Relaxed structures from a DFT study of Ar on Cu's site at the 1/2⟨110⟩ 60° dislocation in Cu (Fm-3m)

They can include metastable forms and reference structures, such as a clean host or a free molecule. Learned potentials proposed many of the starting structures, and made any amorphous part.

The defect in the dipole's cell (ArCu629), relaxed in PBEsol with the first 426 atoms held:
630
Lattice="38.3183 0 -0.6299 1.134 24.7042 0.6525 0 0 7.559" pbc="T T T"
Cu 18.339 0.992 -0.262
Cu 37.302 9.267 -0.253
Cu 22.832 0.849 -0.23
Cu 27.319 0.823 -0.156
Cu 19.851 2.97 -0.183
Cu 34.447 11.239 -0.177
Cu 31.819 0.883 -0.057
Cu 24.316 2.868 -0.147
Cu 28.772 2.868 -0.083
Cu 25.798 4.902 -0.086
Cu 21.376 4.965 -0.121
Cu 16.905 5.121 -0.135
Cu 22.924 6.986 -0.073
Cu 27.272 6.958 -0.053
Cu 31.613 7.018 -0.056
Cu 18.603 7.118 -0.092
Cu 35.933 7.139 -0.117
Cu 33.022 9.123 -0.106
Cu 30.176 11.139 -0.064
Cu 31.607 13.244 -0.091
Cu 33.232 2.956 -0.027
Cu 37.722 3.107 0.033
Cu 30.205 4.933 -0.049
Cu 34.618 5.036 -0.019
Cu 24.434 9.028 -0.037
Cu 28.729 9.04 -0.048
Cu 20.152 9.137 -0.045
Cu 25.911 11.092 -0.016
Cu 21.645 11.161 -0.004
Cu 23.115 13.19 0.03
Cu 27.36 13.18 -0.005
Cu 28.777 15.287 0.007
Cu 30.151 17.4 0.036
Cu 24.568 15.238 0.063
Cu 20.353 15.375 0.083
Cu 25.974 17.339 0.115
Cu 21.868 17.389 0.132
Cu 24.024 19.441 0.17
Cu 28.649 19.459 0.201
Cu 1.882 7.311 0.271
Cu 25.514 21.459 0.269
Cu 22.476 23.546 0.329
Cu 30.078 21.494 0.379
Cu 26.986 23.493 0.387
Cu 31.522 23.528 0.525
Cu 0.779 5.183 0.729
Cu 3.948 3.23 0.837
Cu 20.588 0.906 1.011
Cu 16.083 1.089 0.986
Cu 11.574 1.232 0.953
Cu 8.514 3.272 1.002
Cu 5.376 5.264 1.049
Cu 25.073 0.823 1.06
Cu 22.087 2.905 1.091
Cu 26.544 2.857 1.143
Cu 17.604 3.058 1.067
Cu 13.071 3.241 1.051
Cu 19.151 5.034 1.129
Cu 14.624 5.216 1.125
Cu 9.965 5.306 1.124
Cu 38.073 7.225 1.056
Cu 35.164 9.186 1.094
Cu 33.741 13.292 1.095
Cu 29.57 0.842 1.157
Cu 34.068 0.947 1.237
Cu 31.001 2.902 1.207
Cu 23.59 4.921 1.154
Cu 28.002 4.907 1.194
Cu 32.408 4.977 1.225
Cu 20.756 7.04 1.176
Cu 25.098 6.959 1.198
Cu 29.444 6.98 1.209
Cu 33.777 7.071 1.185
Cu 16.478 7.215 1.163
Cu 8.213 7.37 1.197
Cu 12.332 7.409 1.169
Cu 26.582 9.021 1.222
Cu 22.288 9.067 1.22
Cu 30.876 9.075 1.191
Cu 18.027 9.23 1.212
Cu 13.807 9.441 1.219
Cu 28.043 11.108 1.226
Cu 32.311 11.181 1.15
Cu 29.481 13.21 1.22
Cu 30.89 15.311 1.211
Cu 32.265 17.403 1.168
Cu 35.471 3.026 1.258
Cu 36.843 5.107 1.274
Cu 23.778 11.107 1.253
Cu 19.519 11.247 1.256
Cu 15.279 11.455 1.26
Cu 25.239 13.164 1.277
Cu 20.992 13.262 1.296
Cu 16.753 13.47 1.3
Cu 22.46 15.28 1.336
Cu 26.672 15.254 1.301
Cu 18.243 15.485 1.344
Cu 4.005 7.338 1.35
Cu 23.921 17.324 1.386
Cu 28.05 17.378 1.352
Cu 19.789 17.499 1.393
Cu 15.524 17.684 1.382
Cu 26.353 19.438 1.435
Cu 21.692 19.502 1.432
Cu 17.148 19.687 1.429
Cu 30.935 19.482 1.532
Cu 23.237 21.484 1.509
Cu 18.7 21.659 1.49
Cu 14.21 21.822 1.469
Cu 15.713 23.815 1.548
Cu 27.796 21.473 1.567
Cu 24.729 23.501 1.611
Cu 20.22 23.628 1.573
Cu 32.362 21.517 1.75
Cu 29.252 23.505 1.707
Cu 33.785 23.576 1.852
Cu 1.669 3.186 1.986
Cu 13.827 1.177 2.232
Cu 6.231 3.251 2.2
Cu 3.078 5.236 2.17
Cu 22.832 0.849 2.29
Cu 18.339 0.992 2.257
Cu 19.851 2.97 2.336
Cu 15.343 3.156 2.32
Cu 10.794 3.279 2.294
Cu 37.302 9.267 2.267
Cu 34.447 11.239 2.343
Cu 27.319 0.823 2.363
Cu 24.316 2.868 2.373
Cu 28.772 2.868 2.437
Cu 25.798 4.902 2.434
Cu 21.376 4.965 2.399
Cu 16.905 5.121 2.384
Cu 7.662 5.286 2.365
Cu 12.299 5.29 2.387
Cu 22.924 6.986 2.447
Cu 18.603 7.118 2.427
Cu 35.933 7.139 2.403
Cu 14.389 7.326 2.424
Cu 10.282 7.41 2.438
Cu 33.022 9.123 2.414
Cu 31.607 13.244 2.429
Cu 33.018 15.344 2.383
Cu 31.819 0.883 2.463
Cu 33.232 2.956 2.492
Cu 30.205 4.933 2.47
Cu 34.618 5.036 2.501
Cu 27.272 6.958 2.466
Cu 31.613 7.018 2.463
Cu 6.117 7.343 2.503
Cu 24.434 9.028 2.483
Cu 28.729 9.04 2.472
Cu 20.152 9.137 2.475
Cu 15.915 9.339 2.473
Cu 11.7 9.499 2.49
Cu 25.911 11.092 2.504
Cu 30.176 11.139 2.456
Cu 21.645 11.161 2.515
Cu 17.398 11.351 2.517
Cu 13.156 11.537 2.525
Cu 23.115 13.19 2.549
Cu 27.36 13.18 2.514
Cu 28.777 15.287 2.526
Cu 37.722 3.107 2.552
Cu 18.872 13.364 2.558
Cu 14.627 13.561 2.56
Cu 24.568 15.238 2.583
Cu 20.353 15.375 2.603
Cu 16.121 15.583 2.602
Cu 25.974 17.339 2.635
Cu 30.151 17.4 2.555
Cu 21.868 17.389 2.652
Cu 17.672 17.601 2.65
Cu 24.025 19.441 2.689
Cu 28.649 19.459 2.72
Cu 19.401 19.596 2.692
Cu 14.919 19.76 2.68
Cu 16.449 21.751 2.742
Cu 1.882 7.311 2.79
Cu 25.514 21.459 2.788
Cu 20.964 21.561 2.758
Cu 22.476 23.546 2.849
Cu 17.964 23.725 2.821
Cu 13.468 23.881 2.791
Cu 30.078 21.494 2.898
Cu 26.986 23.493 2.907
Cu 31.522 23.528 3.045
Cu 0.779 5.183 3.249
Cu 3.948 3.23 3.357
Cu 20.588 0.906 3.531
Cu 16.083 1.089 3.505
Cu 11.574 1.232 3.472
Cu 8.514 3.272 3.521
Cu 25.073 0.823 3.579
Cu 22.087 2.905 3.61
Cu 17.604 3.058 3.587
Cu 13.071 3.241 3.571
Cu 19.151 5.034 3.649
Cu 14.624 5.216 3.644
Cu 5.376 5.264 3.569
Cu 9.965 5.306 3.644
Cu 38.073 7.225 3.576
Cu 35.164 9.186 3.614
Cu 33.741 13.292 3.615
Cu 29.57 0.842 3.676
Cu 26.544 2.857 3.662
Cu 31.001 2.902 3.727
Cu 23.59 4.921 3.674
Cu 28.002 4.907 3.713
Cu 32.408 4.977 3.744
Cu 20.756 7.04 3.696
Cu 25.098 6.959 3.718
Cu 29.444 6.98 3.729
Cu 33.777 7.071 3.705
Cu 16.478 7.215 3.683
Cu 8.213 7.37 3.717
Cu 12.332 7.409 3.689
Cu 26.582 9.021 3.741
Cu 22.288 9.067 3.739
Cu 30.876 9.075 3.711
Cu 18.027 9.23 3.732
Cu 13.807 9.441 3.739
Cu 28.043 11.108 3.746
Cu 32.311 11.181 3.669
Cu 29.481 13.21 3.74
Cu 30.89 15.311 3.731
Cu 32.265 17.403 3.688
Cu 34.068 0.947 3.757
Cu 35.471 3.026 3.777
Cu 36.843 5.107 3.793
Cu 23.778 11.107 3.772
Cu 19.519 11.247 3.776
Cu 15.279 11.455 3.779
Cu 25.239 13.164 3.796
Cu 20.992 13.262 3.816
Cu 16.753 13.47 3.819
Cu 26.672 15.254 3.821
Cu 4.005 7.338 3.87
Cu 22.46 15.28 3.855
Cu 18.243 15.485 3.864
Cu 23.921 17.324 3.905
Cu 28.05 17.378 3.872
Cu 19.789 17.499 3.913
Cu 15.524 17.684 3.902
Cu 17.148 19.687 3.948
Cu 26.353 19.438 3.955
Cu 21.692 19.502 3.951
Cu 23.237 21.484 4.028
Cu 18.7 21.659 4.01
Cu 14.21 21.822 3.989
Cu 30.935 19.482 4.052
Cu 27.796 21.473 4.087
Cu 24.729 23.501 4.13
Cu 20.22 23.628 4.093
Cu 15.713 23.815 4.068
Cu 29.252 23.505 4.226
Cu 32.362 21.517 4.27
Cu 33.785 23.576 4.372
Cu 1.669 3.186 4.505
Cu 6.231 3.251 4.719
Cu 3.078 5.236 4.69
Cu 22.832 0.849 4.81
Cu 18.339 0.992 4.777
Cu 13.827 1.177 4.751
Cu 15.343 3.156 4.84
Cu 10.794 3.279 4.814
Cu 37.302 9.267 4.786
Cu 27.319 0.823 4.883
Cu 24.316 2.868 4.892
Cu 19.851 2.97 4.856
Cu 21.376 4.965 4.919
Cu 16.905 5.121 4.904
Cu 7.662 5.286 4.885
Cu 12.299 5.29 4.907
Cu 18.603 7.118 4.947
Cu 35.933 7.139 4.922
Cu 14.389 7.326 4.943
Cu 33.022 9.123 4.934
Cu 34.447 11.239 4.862
Cu 31.607 13.244 4.948
Cu 33.018 15.344 4.902
Cu 31.819 0.883 4.982
Cu 28.772 2.868 4.956
Cu 33.232 2.956 5.012
Cu 25.798 4.902 4.953
Cu 30.205 4.933 4.99
Cu 34.618 5.036 5.02
Cu 22.924 6.986 4.966
Cu 27.272 6.958 4.986
Cu 31.613 7.018 4.983
Cu 6.117 7.343 5.022
Cu 10.282 7.41 4.958
Cu 24.434 9.028 5.003
Cu 28.729 9.04 4.992
Cu 20.152 9.137 4.994
Cu 15.915 9.339 4.992
Cu 11.7 9.499 5.01
Cu 25.911 11.092 5.023
Cu 30.176 11.139 4.975
Cu 21.645 11.161 5.035
Cu 17.398 11.351 5.037
Cu 13.156 11.537 5.045
Cu 27.36 13.18 5.034
Cu 28.777 15.287 5.046
Cu 37.722 3.107 5.072
Cu 23.115 13.19 5.069
Cu 18.872 13.364 5.078
Cu 14.627 13.561 5.08
Cu 24.568 15.238 5.102
Cu 20.353 15.375 5.122
Cu 16.121 15.583 5.122
Cu 30.151 17.4 5.075
Cu 25.974 17.339 5.155
Cu 21.868 17.389 5.172
Cu 17.672 17.601 5.17
Cu 24.024 19.441 5.209
Cu 28.649 19.459 5.24
Cu 19.401 19.596 5.211
Cu 14.919 19.76 5.199
Cu 1.882 7.311 5.31
Cu 25.514 21.459 5.308
Cu 20.964 21.561 5.278
Cu 16.449 21.751 5.262
Cu 17.964 23.725 5.341
Cu 13.468 23.881 5.311
Cu 30.078 21.494 5.418
Cu 22.476 23.546 5.368
Cu 26.986 23.493 5.427
Cu 31.522 23.528 5.564
Cu 0.779 5.183 5.768
Cu 3.948 3.23 5.877
Cu 16.083 1.089 6.025
Cu 11.574 1.232 5.992
Cu 8.514 3.272 6.041
Cu 25.073 0.823 6.099
Cu 20.588 0.906 6.05
Cu 22.087 2.905 6.13
Cu 17.604 3.058 6.107
Cu 13.071 3.241 6.09
Cu 5.376 5.264 6.088
Cu 38.073 7.225 6.096
Cu 35.164 9.186 6.133
Cu 33.741 13.292 6.134
Cu 29.57 0.842 6.196
Cu 26.544 2.857 6.182
Cu 31.001 2.902 6.247
Cu 23.59 4.921 6.194
Cu 28.002 4.907 6.233
Cu 19.151 5.034 6.168
Cu 14.624 5.216 6.164
Cu 9.965 5.306 6.164
Cu 20.756 7.04 6.215
Cu 25.098 6.959 6.237
Cu 29.444 6.98 6.249
Cu 33.777 7.071 6.224
Cu 16.478 7.215 6.202
Cu 8.213 7.37 6.236
Cu 12.332 7.409 6.209
Cu 30.876 9.075 6.231
Cu 32.311 11.181 6.189
Cu 32.265 17.403 6.207
Cu 34.068 0.947 6.277
Cu 35.471 3.026 6.297
Cu 32.408 4.977 6.264
Cu 36.843 5.107 6.313
Cu 26.582 9.021 6.261
Cu 22.288 9.067 6.259
Cu 18.027 9.23 6.251
Cu 13.807 9.441 6.258
Cu 23.778 11.107 6.292
Cu 28.043 11.108 6.265
Cu 19.519 11.247 6.296
Cu 15.279 11.455 6.299
Cu 25.239 13.164 6.316
Cu 29.481 13.21 6.259
Cu 20.992 13.262 6.335
Cu 16.753 13.47 6.339
Cu 26.672 15.254 6.34
Cu 30.89 15.311 6.251
Cu 4.005 7.338 6.389
Cu 22.46 15.28 6.375
Cu 18.243 15.485 6.384
Cu 23.921 17.324 6.425
Cu 28.05 17.378 6.392
Cu 19.789 17.499 6.433
Cu 15.524 17.684 6.422
Cu 26.353 19.438 6.475
Cu 21.692 19.502 6.471
Cu 17.148 19.687 6.468
Cu 23.237 21.484 6.548
Cu 18.7 21.659 6.53
Cu 14.21 21.822 6.509
Cu 30.935 19.482 6.572
Cu 27.796 21.473 6.606
Cu 24.729 23.501 6.65
Cu 20.22 23.628 6.614
Cu 15.713 23.815 6.588
Cu 29.252 23.505 6.746
Cu 32.362 21.517 6.789
Cu 33.785 23.576 6.892
Cu 1.669 3.186 7.025
Cu 6.231 3.251 7.239
Cu 3.078 5.236 7.209
Cu 13.827 1.177 7.271
Cu 10.794 3.279 7.334
Cu 15.343 3.156 7.359
Cu 7.662 5.286 7.405
Cu 12.299 5.29 7.426
Cu 33.018 15.344 7.422
Cu 6.117 7.343 7.542
Cu 14.389 7.326 7.463
Cu 10.282 7.41 7.478
Cu 15.915 9.339 7.512
Cu 11.7 9.499 7.53
Cu 17.398 11.351 7.556
Cu 13.156 11.537 7.565
Cu 18.872 13.364 7.599
Cu 14.627 13.561 7.599
Cu 16.121 15.583 7.641
Cu 17.672 17.601 7.689
Cu 19.401 19.596 7.732
Cu 14.919 19.76 7.72
Cu 20.964 21.561 7.798
Cu 16.449 21.751 7.781
Cu 13.468 23.881 7.83
Cu 17.964 23.725 7.86
Cu 36.317 1.03 0.006
Cu 33.233 19.515 0.435
Cu 34.633 21.573 0.59
Cu 36.039 23.652 0.635
Cu 2.516 1.186 0.719
Cu 37.753 19.658 0.663
Cu 39.131 21.743 0.674
Cu 36.502 17.537 0.843
Cu 7.055 1.244 0.868
Cu 38.003 13.442 0.907
Cu 36.58 11.313 0.997
Cu 35.148 15.406 1.006
Cu 9.598 9.49 1.25
Cu 5.382 9.422 1.329
Cu 6.798 11.515 1.326
Cu 11.034 11.572 1.277
Cu 8.239 13.627 1.325
Cu 12.499 13.622 1.303
Cu 5.439 15.553 1.306
Cu 9.708 15.715 1.335
Cu 13.991 15.657 1.338
Cu 2.392 17.686 1.308
Cu 6.962 17.769 1.291
Cu 3.826 19.886 1.268
Cu 2.223 23.827 1.324
Cu 2.533 11.449 1.44
Cu 3.965 13.536 1.388
Cu 1.092 15.563 1.445
Cu 11.207 17.778 1.361
Cu 8.318 19.85 1.364
Cu 12.713 19.813 1.407
Cu 5.294 21.873 1.353
Cu 9.768 21.89 1.422
Cu 6.732 23.917 1.413
Cu 1.119 9.348 1.523
Cu 11.233 23.918 1.506
Cu 0.254 1.117 1.928
Cu 35.516 19.577 1.855
Cu 36.89 21.657 1.902
Cu 38.292 23.741 1.924
Cu 38.633 17.62 2.027
Cu 4.784 1.225 2.053
Cu 9.324 1.254 2.182
Cu 38.709 11.385 2.163
Cu 37.279 15.491 2.158
Cu 34.382 17.446 2.241
Cu 35.873 13.361 2.263
Cu 36.317 1.03 2.525
Cu 7.495 9.451 2.539
Cu 4.668 11.483 2.633
Cu 8.915 11.56 2.555
Cu 6.11 13.568 2.61
Cu 10.367 13.646 2.57
Cu 7.556 15.699 2.601
Cu 11.85 15.703 2.594
Cu 13.368 17.743 2.632
Ar 4.683 17.759 2.605
Cu 9.051 17.786 2.611
Cu 1.662 19.726 2.579
Cu 10.512 19.842 2.649
Cu 6.173 19.93 2.61
Cu 3.047 21.832 2.585
Cu 4.479 23.885 2.624
Cu 3.256 9.398 2.668
Cu 1.806 13.477 2.718
Cu 3.202 15.521 2.656
Cu 7.564 21.925 2.651
Cu 11.987 21.869 2.711
Cu 8.998 23.937 2.728
Cu 33.233 19.515 2.955
Cu 34.633 21.573 3.109
Cu 2.516 1.187 3.238
Cu 37.754 19.657 3.18
Cu 39.13 21.744 3.191
Cu 36.039 23.653 3.154
Cu 7.057 1.244 3.389
Cu 38.004 13.442 3.43
Cu 36.502 17.538 3.36
Cu 36.58 11.313 3.518
Cu 35.149 15.406 3.525
Cu 5.382 9.423 3.848
Cu 9.598 9.491 3.768
Cu 6.797 11.516 3.845
Cu 11.034 11.572 3.795
Cu 8.239 13.627 3.843
Cu 12.499 13.622 3.822
Cu 2.222 23.828 3.842
Cu 3.963 13.535 3.92
Cu 5.433 15.556 3.923
Cu 9.708 15.715 3.853
Cu 13.991 15.657 3.857
Cu 2.398 17.681 3.935
Cu 6.963 17.767 3.922
Cu 11.207 17.778 3.879
Cu 8.316 19.849 3.895
Cu 12.712 19.813 3.926
Cu 3.831 19.888 3.906
Cu 5.299 21.876 3.88
Cu 9.765 21.89 3.946
Cu 6.737 23.918 3.936
Cu 1.119 9.347 4.045
Cu 2.532 11.448 3.964
Cu 1.094 15.56 3.971
Cu 11.231 23.918 4.027
Cu 0.253 1.12 4.446
Cu 35.514 19.576 4.375
Cu 36.887 21.658 4.421
Cu 38.288 23.743 4.444
Cu 4.785 1.223 4.573
Cu 38.616 17.62 4.564
Cu 9.319 1.25 4.702
Cu 38.714 11.393 4.683
Cu 37.28 15.491 4.678
Cu 35.874 13.362 4.783
Cu 34.379 17.446 4.759
Cu 36.316 1.032 5.045
Cu 7.496 9.448 5.057
Cu 8.917 11.557 5.074
Cu 6.116 13.552 5.146
Cu 10.369 13.643 5.087
Cu 7.569 15.688 5.126
Cu 11.854 15.703 5.112
Cu 13.372 17.743 5.149
Cu 9.069 17.782 5.149
Cu 1.645 19.735 5.102
Cu 6.086 19.818 5.126
Cu 3.037 21.848 5.123
Cu 4.479 23.885 5.143
Cu 3.256 9.4 5.189
Cu 4.668 11.485 5.154
Cu 1.825 13.511 5.24
Cu 3.254 15.624 5.166
Cu 4.672 17.724 5.193
Cu 10.51 19.841 5.168
Cu 7.526 21.881 5.173
Cu 11.985 21.868 5.231
Cu 8.984 23.923 5.248
Cu 33.23 19.515 5.475
Cu 34.632 21.573 5.628
Cu 37.75 19.659 5.701
Cu 39.125 21.746 5.711
Cu 36.039 23.653 5.674
Cu 2.516 1.186 5.758
Cu 7.054 1.239 5.908
Cu 38.007 13.444 5.948
Cu 36.487 17.538 5.881
Cu 36.581 11.313 6.037
Cu 35.149 15.406 6.044
Cu 9.598 9.488 6.289
Cu 11.034 11.572 6.316
Cu 12.499 13.623 6.342
Cu 5.382 9.423 6.368
Cu 6.803 11.501 6.364
Cu 3.965 13.557 6.434
Cu 8.246 13.624 6.364
Cu 5.412 15.649 6.397
Cu 9.713 15.709 6.373
Cu 13.992 15.657 6.377
Cu 2.481 17.685 6.402
Cu 6.863 17.764 6.386
Cu 11.222 17.777 6.399
Cu 3.868 19.79 6.367
Cu 8.298 19.839 6.409
Cu 12.712 19.813 6.445
Cu 5.29 21.857 6.396
Cu 2.215 23.84 6.362
Cu 2.533 11.455 6.483
Cu 1.104 15.568 6.488
Cu 9.755 21.884 6.464
Cu 6.731 23.907 6.454
Cu 11.227 23.914 6.546
Cu 1.119 9.349 6.564
Cu 35.512 19.578 6.894
Cu 36.887 21.658 6.942
Cu 0.253 1.119 6.969
Cu 38.609 17.622 7.049
Cu 38.289 23.743 6.964
Cu 4.784 1.223 7.091
Cu 9.319 1.25 7.221
Cu 38.714 11.393 7.202
Cu 37.277 15.49 7.198
Cu 35.872 13.361 7.301
Cu 34.38 17.446 7.282
Cu 7.495 9.447 7.581
Cu 8.917 11.557 7.595
Cu 6.119 13.551 7.63
Cu 10.37 13.643 7.611
Cu 7.569 15.691 7.634
Cu 11.853 15.703 7.633
Cu 4.67 17.727 7.579
Cu 9.07 17.783 7.632
Cu 1.643 19.735 7.609
Cu 3.035 21.848 7.604
Cu 3.256 9.399 7.707
Cu 4.668 11.485 7.671
Cu 3.253 15.625 7.696
Cu 13.371 17.743 7.673
Cu 6.085 19.82 7.654
Cu 10.512 19.841 7.687
Cu 7.525 21.881 7.688
Cu 11.986 21.868 7.749
Cu 4.478 23.883 7.663
Cu 1.825 13.512 7.755
Cu 8.984 23.922 7.766

The defect in the perfect supercell (ArCu242), relaxed in PBEsol with the first 39 atoms held:
243
Lattice="19.6389 0 1.2598 10.9105 18.5157 1.2598 0 0 7.559" pbc="T T T"
Cu 6.546 6.172 1.26
Cu 8.001 8.229 1.26
Cu 7.274 4.115 2.52
Cu 8.728 6.172 2.52
Cu 5.819 8.229 2.52
Cu 10.183 8.229 2.52
Cu 16.002 10.287 2.52
Cu 20.366 10.287 2.52
Cu 17.457 12.344 2.52
Cu 18.912 14.401 2.52
Cu 6.546 6.172 3.78
Cu 8.001 8.229 3.78
Cu 18.184 10.287 3.78
Cu 22.548 10.287 3.78
Cu 19.639 12.344 3.78
Cu 7.274 4.115 5.039
Cu 8.728 6.172 5.039
Cu 5.819 8.229 5.039
Cu 10.183 8.229 5.039
Cu 16.002 10.287 5.039
Cu 20.366 10.287 5.039
Cu 17.457 12.344 5.039
Cu 18.912 14.401 5.039
Cu 6.546 6.172 6.299
Cu 8.001 8.229 6.299
Cu 18.184 10.287 6.299
Cu 22.548 10.287 6.299
Cu 19.639 12.344 6.299
Cu 7.274 4.115 7.559
Cu 8.728 6.172 7.559
Cu 5.819 8.229 7.559
Cu 10.183 8.229 7.559
Cu 16.002 10.287 7.559
Cu 20.366 10.287 7.559
Cu 17.457 12.344 7.559
Cu 18.912 14.401 7.559
Cu 18.184 10.287 8.819
Cu 22.548 10.287 8.819
Cu 19.639 12.344 8.819
Cu 0.12 0.002 0.054
Cu 2.236 -0.001 1.278
Cu 6.554 0 1.257
Cu 10.892 -0.001 1.261
Cu 3.653 2.062 1.26
Cu 8.003 2.059 1.259
Cu 12.352 2.062 1.259
Cu 16.689 2.166 1.314
Cu 5.097 4.117 1.26
Cu 9.453 4.116 1.258
Cu 13.812 4.123 1.258
Cu 10.908 6.173 1.26
Cu 15.269 6.189 1.259
Cu 12.364 8.227 1.26
Cu 9.457 10.278 1.26
Cu 13.82 10.289 1.259
Cu 10.917 12.327 1.26
Cu 12.375 14.393 1.261
Cu 4.397 0 2.519
Cu 8.72 0.001 2.518
Cu 13.04 0.002 2.538
Cu 1.467 2.061 2.518
Cu 5.828 2.06 2.518
Cu 10.175 2.06 2.519
Cu 14.524 2.071 2.526
Cu 18.914 2.063 2.515
Cu 2.914 4.118 2.519
Cu 11.63 4.118 2.518
Cu 20.369 4.12 2.522
Cu 15.982 4.165 2.536
Cu 4.365 6.174 2.519
Cu 13.087 6.178 2.519
Cu 17.455 6.188 2.521
Cu 21.823 6.176 2.52
Cu 14.544 8.24 2.516
Cu 18.912 8.235 2.521
Cu 23.276 8.232 2.52
Cu 7.273 10.28 2.521
Cu 11.642 10.277 2.518
Cu 24.731 10.283 2.52
Cu 8.73 12.327 2.521
Cu 13.099 12.337 2.52
Cu 21.817 12.342 2.521
Cu 26.183 12.331 2.522
Cu 10.203 14.349 2.54
Cu 14.555 14.398 2.52
Cu 23.264 14.395 2.523
Cu 27.637 14.372 2.525
Cu 11.662 16.444 2.529
Cu 24.704 16.447 2.525
Cu 16.01 16.457 2.521
Cu 20.358 16.456 2.52
Cu 17.457 -0.001 2.588
Cu 29.135 16.347 2.579
Cu 26.068 18.513 2.576
Cu 2.235 -0.001 3.761
Cu 6.555 0 3.781
Cu 10.878 0 3.78
Cu 15.252 0.003 3.781
Cu 3.653 2.062 3.778
Cu 8 2.059 3.779
Cu 12.348 2.065 3.778
Cu 16.717 2.077 3.778
Cu 5.097 4.118 3.778
Cu 9.453 4.117 3.779
Cu 13.805 4.126 3.778
Cu 18.183 4.126 3.779
Cu 10.908 6.174 3.779
Cu 15.262 6.204 3.779
Cu 19.639 6.177 3.78
Cu 12.364 8.23 3.779
Cu 16.729 8.238 3.78
Cu 21.094 8.231 3.779
Cu 9.457 10.278 3.779
Cu 13.822 10.286 3.78
Cu 10.924 12.312 3.78
Cu 15.277 12.342 3.78
Cu 24 12.34 3.78
Cu 12.381 14.39 3.781
Cu 16.733 14.399 3.78
Cu 21.089 14.399 3.781
Cu 25.454 14.396 3.783
Cu 13.837 16.451 3.781
Cu 18.186 16.457 3.78
Cu 22.532 16.454 3.781
Cu 26.908 16.453 3.776
Cu 10.934 18.514 3.778
Cu 0.117 0.002 4.984
Cu 4.383 0.001 5.038
Cu 8.721 0 5.043
Cu 13.039 0.002 5.022
Cu 17.458 0.001 4.972
Cu 1.482 2.069 5.034
Cu 5.828 2.06 5.04
Cu 10.176 2.059 5.038
Cu 14.523 2.072 5.031
Cu 18.916 2.063 5.043
Cu 2.921 4.122 5.037
Cu 11.631 4.119 5.039
Cu 20.37 4.121 5.036
Cu 15.982 4.167 5.019
Cu 4.368 6.175 5.039
Cu 13.087 6.179 5.039
Cu 17.456 6.189 5.038
Cu 21.824 6.177 5.039
Cu 14.543 8.239 5.042
Cu 18.913 8.236 5.039
Cu 23.277 8.232 5.039
Cu 7.274 10.281 5.038
Cu 11.642 10.276 5.043
Cu 24.731 10.286 5.04
Cu 8.731 12.328 5.038
Cu 13.099 12.338 5.04
Cu 21.82 12.343 5.04
Cu 26.185 12.339 5.039
Cu 10.203 14.351 5.023
Cu 14.555 14.398 5.042
Cu 23.271 14.399 5.04
Cu 27.642 14.39 5.04
Cu 11.661 16.445 5.034
Cu 29.107 16.439 5.042
Cu 16.011 16.456 5.04
Cu 20.358 16.457 5.041
Cu 24.719 16.455 5.041
Cu 15.155 -0.002 6.245
Cu 16.689 2.169 6.24
Cu 2.219 0.002 6.297
Cu 6.551 0 6.299
Cu 10.893 -0.001 6.3
Cu 3.653 2.063 6.299
Cu 8.004 2.059 6.299
Cu 12.352 2.062 6.299
Cu 5.098 4.118 6.299
Cu 9.453 4.116 6.3
Cu 13.811 4.123 6.298
Cu 18.188 4.144 6.294
Cu 10.907 6.173 6.3
Cu 15.268 6.189 6.299
Cu 19.642 6.186 6.297
Cu 12.365 8.227 6.3
Cu 16.728 8.238 6.299
Cu 21.095 8.234 6.299
Cu 9.457 10.278 6.299
Cu 13.821 10.288 6.3
Cu 10.916 12.327 6.3
Cu 15.278 12.343 6.299
Cu 24.001 12.341 6.299
Cu 12.374 14.393 6.301
Cu 16.733 14.4 6.301
Cu 21.089 14.399 6.299
Cu 25.455 14.396 6.298
Cu 13.834 16.454 6.3
Cu 18.183 16.457 6.301
Cu 22.532 16.455 6.3
Cu 26.911 16.453 6.304
Cu 29.135 16.35 7.506
Cu 4.382 0.002 7.559
Cu 8.724 0 7.559
Cu 13.056 -0.002 7.561
Ar 17.457 0.002 7.559
Cu 1.48 2.07 7.563
Cu 5.829 2.06 7.558
Cu 10.178 2.059 7.559
Cu 14.538 2.059 7.558
Cu 18.989 2.163 7.557
Cu 2.921 4.122 7.561
Cu 11.634 4.117 7.558
Cu 15.992 4.146 7.558
Cu 20.398 4.159 7.558
Cu 4.368 6.176 7.559
Cu 13.089 6.175 7.559
Cu 17.456 6.189 7.558
Cu 21.832 6.188 7.559
Cu 14.544 8.237 7.559
Cu 18.912 8.237 7.559
Cu 23.279 8.235 7.559
Cu 7.274 10.279 7.56
Cu 11.641 10.279 7.56
Cu 24.731 10.285 7.559
Cu 8.73 12.327 7.56
Cu 13.097 12.341 7.559
Cu 21.817 12.342 7.559
Cu 26.185 12.332 7.558
Cu 10.194 14.369 7.561
Cu 14.552 14.399 7.56
Cu 23.264 14.395 7.558
Cu 27.638 14.374 7.556
Cu 24.706 16.446 7.555
Cu 11.648 16.456 7.561
Cu 16.008 16.457 7.559
Cu 20.357 16.456 7.56
Cu 18.186 4.142 8.822
Cu 19.64 6.184 8.82
Cu 16.729 8.238 8.819
Cu 21.094 8.233 8.819
Cu 15.278 12.343 8.819
Cu 23.993 12.33 8.819
Cu 16.733 14.4 8.818
Cu 21.087 14.399 8.819
Cu 25.427 14.357 8.82
Cu 26.836 16.353 8.821
Cu 13.834 16.454 8.819
Cu 18.181 16.457 8.819
Cu 22.532 16.453 8.819
